Relaxed surfaces of UO5Pb2 (P2/c)

Miller indices refer to the conventional cell with roughly a = 22.6 Å, b = 5.9 Å, c = 8.0 Å, beta = 92.0°. A slab's termination, or an adsorbate's site, needn't be the most stable one. Unless it was free, the lattice is the bulk crystal's, which may come from another functional.

A (100) slab (40 O, 16 Pb and 8 U atoms), relaxed in r2SCAN+rVV10 with the first 32 atoms held:
64
Lattice="5.8743 0 0 0 8.0296 0 0 0 35.7433" pbc="T T F"
O 5.41 3.103 13.149
O 0.464 7.118 13.149
Pb 2.942 2.188 13.394
Pb 2.932 6.203 13.394
O 3.969 0.187 14.355
O 1.905 4.202 14.355
O 1.082 1.433 14.928
U 0 3.441 14.928
O 4.793 5.448 14.928
U 0 7.456 14.928
O 3.969 2.68 15.5
O 1.905 6.695 15.5
Pb 2.942 0.679 16.461
Pb 2.932 4.694 16.461
O 0.464 3.778 16.706
O 5.41 7.793 16.706
O 2.488 2.716 18.594
O 3.386 6.731 18.594
Pb 0.039 1.863 18.808
Pb 5.835 5.878 18.808
O 4.848 3.846 19.782
O 1.027 7.861 19.782
O 4.006 1.027 20.361
U 2.964 3.029 20.379
O 1.868 5.041 20.361
U 2.91 7.043 20.379
O 1.012 2.34 20.924
O 4.863 6.354 20.924
Pb 5.829 0.372 21.85
Pb 0.045 4.387 21.85
O 3.472 3.283 22.145
O 2.402 7.298 22.145
O 2.339 3.523 7.701
O 3.535 7.538 7.701
Pb 0 2.487 7.991
Pb 0 6.502 7.991
O 1.004 0.541 8.901
O 4.871 4.556 8.901
O 4.01 1.83 9.48
U 2.906 3.835 9.456
O 1.864 5.845 9.48
U 2.968 7.85 9.456
O 1 3.015 10.075
O 4.875 7.03 10.075
Pb 0.065 0.978 11.084
Pb 5.809 4.993 11.084
O 2.455 0.161 11.273
O 3.419 4.176 11.273
O 0.596 3.518 24.49
O 5.278 7.533 24.49
Pb 2.942 0.505 24.704
Pb 2.932 4.52 24.704
O 3.93 2.497 25.682
O 1.945 6.512 25.682
O 1.07 1.236 26.273
U 0.008 3.243 26.282
O 4.804 5.251 26.273
U 5.866 7.258 26.282
O 3.929 0.013 26.864
O 1.946 4.028 26.864
Pb 2.989 1.973 27.787
Pb 2.886 5.988 27.787
O 5.307 2.932 28.041
O 0.568 6.947 28.041

A (100) slab (40 O, 16 Pb and 8 U atoms), relaxed in r2SCAN+rVV10 with the first 32 atoms held:
64
Lattice="5.8743 0 0 0 8.0296 0 0 0 36.211" pbc="T T F"
O 2.488 2.716 13.155
O 3.386 6.731 13.155
Pb 0.039 1.863 13.369
Pb 5.835 5.878 13.369
O 4.848 3.846 14.343
O 1.027 7.861 14.343
O 4.006 1.027 14.921
U 2.964 3.029 14.94
O 1.868 5.041 14.921
U 2.91 7.043 14.94
O 1.012 2.34 15.485
O 4.863 6.354 15.485
Pb 5.829 0.372 16.41
Pb 0.045 4.387 16.41
O 3.472 3.283 16.706
O 2.402 7.298 16.706
O 0.519 3.404 19.062
O 5.355 7.419 19.062
Pb 2.922 0.424 19.313
Pb 2.952 4.439 19.313
O 3.945 2.403 20.257
O 1.929 6.418 20.257
O 1.081 1.146 20.828
U 0 3.154 20.828
O 4.794 5.161 20.828
U 0 7.169 20.828
O 1.929 3.904 21.399
O 3.945 7.919 21.399
Pb 2.922 1.868 22.343
Pb 2.952 5.883 22.343
O 5.355 2.904 22.594
O 0.519 6.918 22.594
O 5.266 3.142 7.706
O 0.608 7.157 7.706
Pb 2.933 2.096 8.003
Pb 2.941 6.111 8.003
O 3.945 0.152 8.907
O 1.929 4.167 8.907
O 1.064 1.447 9.484
U 5.84 3.452 9.46
O 4.81 5.461 9.484
U 0.035 7.466 9.46
O 3.937 2.63 10.085
O 1.937 6.645 10.085
Pb 3.015 0.58 11.103
Pb 2.86 4.595 11.103
O 0.487 3.791 11.282
O 5.387 7.805 11.282
O 2.345 2.783 24.977
O 3.53 6.797 24.977
Pb 0.008 1.783 25.193
Pb 5.866 5.798 25.193
O 4.884 3.805 26.17
O 0.991 7.82 26.17
O 4.006 1.05 26.761
U 2.93 3.058 26.77
O 1.868 5.065 26.761
U 2.944 7.073 26.77
O 0.994 2.275 27.354
O 4.88 6.29 27.354
Pb 0.05 0.315 28.276
Pb 5.825 4.33 28.276
O 3.507 3.37 28.528
O 2.367 7.385 28.528

A (100) slab (80 O, 32 Pb and 16 U atoms), relaxed in r2SCAN+rVV10 with the first 68 atoms held:
128
Lattice="5.8743 0 0 0 8.0296 0 0 0 58.4228" pbc="T T F"
O 2.488 2.716 18.594
O 3.386 6.731 18.594
Pb 0.039 1.863 18.808
Pb 5.835 5.878 18.808
O 4.848 3.846 19.782
O 1.027 7.861 19.782
O 4.006 1.027 20.361
U 2.964 3.029 20.379
O 1.868 5.041 20.361
U 2.91 7.043 20.379
O 1.012 2.34 20.924
O 4.863 6.354 20.924
Pb 5.829 0.372 21.85
Pb 0.045 4.387 21.85
O 3.472 3.283 22.145
O 2.402 7.298 22.145
O 0.519 3.404 24.501
O 5.355 7.419 24.501
Pb 2.922 0.424 24.753
Pb 2.952 4.439 24.753
O 3.945 2.403 25.697
O 1.929 6.418 25.697
O 1.081 1.146 26.267
U 0 3.154 26.267
O 4.794 5.161 26.267
U 0 7.169 26.267
O 1.929 3.904 26.838
O 3.945 7.919 26.838
Pb 2.922 1.868 27.782
Pb 2.952 5.883 27.782
O 5.355 2.904 28.033
O 0.519 6.918 28.033
O 2.402 3.024 30.389
O 3.472 7.039 30.389
Pb 5.829 1.92 30.685
Pb 0.045 5.935 30.685
O 4.863 3.968 31.61
O 1.012 7.983 31.61
O 4.006 1.266 32.174
U 2.91 3.279 32.156
O 1.868 5.281 32.174
U 2.964 7.294 32.156
O 1.027 2.461 32.752
O 4.848 6.476 32.752
Pb 0.039 0.43 33.727
Pb 5.835 4.444 33.727
O 3.386 3.592 33.94
O 2.488 7.606 33.94
O 5.41 2.529 35.829
O 0.464 6.544 35.829
Pb 2.942 1.614 36.073
Pb 2.932 5.629 36.073
O 1.905 3.628 37.035
O 3.969 7.642 37.035
O 1.082 0.859 37.607
U 0 2.867 37.607
O 4.793 4.874 37.607
U 0 6.881 37.607
O 3.969 2.106 38.18
O 1.905 6.12 38.18
Pb 2.942 0.105 39.141
Pb 2.932 4.12 39.141
O 0.464 3.204 39.385
O 5.41 7.219 39.385
O 2.488 2.142 41.274
O 3.386 6.157 41.274
Pb 0.039 1.289 41.488
Pb 5.835 5.304 41.488
O 2.307 3.497 7.714
O 3.568 7.512 7.714
Pb 5.859 2.425 8.026
Pb 0.015 6.44 8.026
O 1.022 0.49 8.926
O 4.852 4.505 8.926
O 3.989 1.799 9.496
U 2.887 3.801 9.468
O 1.886 5.814 9.496
U 2.987 7.815 9.468
O 0.996 2.971 10.101
O 4.878 6.986 10.101
Pb 0.103 0.891 11.14
Pb 5.772 4.906 11.14
O 2.479 0.129 11.304
O 3.395 4.144 11.304
O 5.342 3.035 13.11
O 0.532 7.049 13.11
Pb 3.012 2.204 13.32
Pb 2.862 6.219 13.32
O 3.983 0.157 14.327
O 1.891 4.172 14.327
O 1.013 1.399 14.939
U 0.009 3.408 14.942
O 4.862 5.414 14.939
U 5.865 7.423 14.942
O 3.988 2.665 15.537
O 1.886 6.68 15.537
Pb 2.98 0.649 16.51
Pb 2.894 4.663 16.51
O 0.552 3.776 16.759
O 5.323 7.791 16.759
O 4.853 3.284 42.471
O 1.021 7.298 42.471
O 3.975 0.472 43.071
U 2.973 2.484 43.095
O 1.899 4.486 43.071
U 2.901 6.499 43.095
O 1.032 1.788 43.656
O 4.842 5.803 43.656
Pb 0.007 3.807 44.618
Pb 5.867 7.822 44.618
O 3.567 2.759 44.903
O 2.307 6.774 44.903
O 0.6 2.923 47.179
O 5.275 6.937 47.179
Pb 2.928 3.917 47.39
Pb 2.947 7.932 47.39
O 3.929 1.912 48.379
O 1.946 5.926 48.379
O 1.06 0.644 48.971
U 0.005 2.651 48.98
O 4.814 4.659 48.971
U 5.869 6.665 48.98
O 1.934 3.434 49.566
O 3.94 7.449 49.566
Pb 2.988 1.376 50.481
Pb 2.887 5.391 50.481
O 5.299 2.34 50.739
O 0.576 6.355 50.739
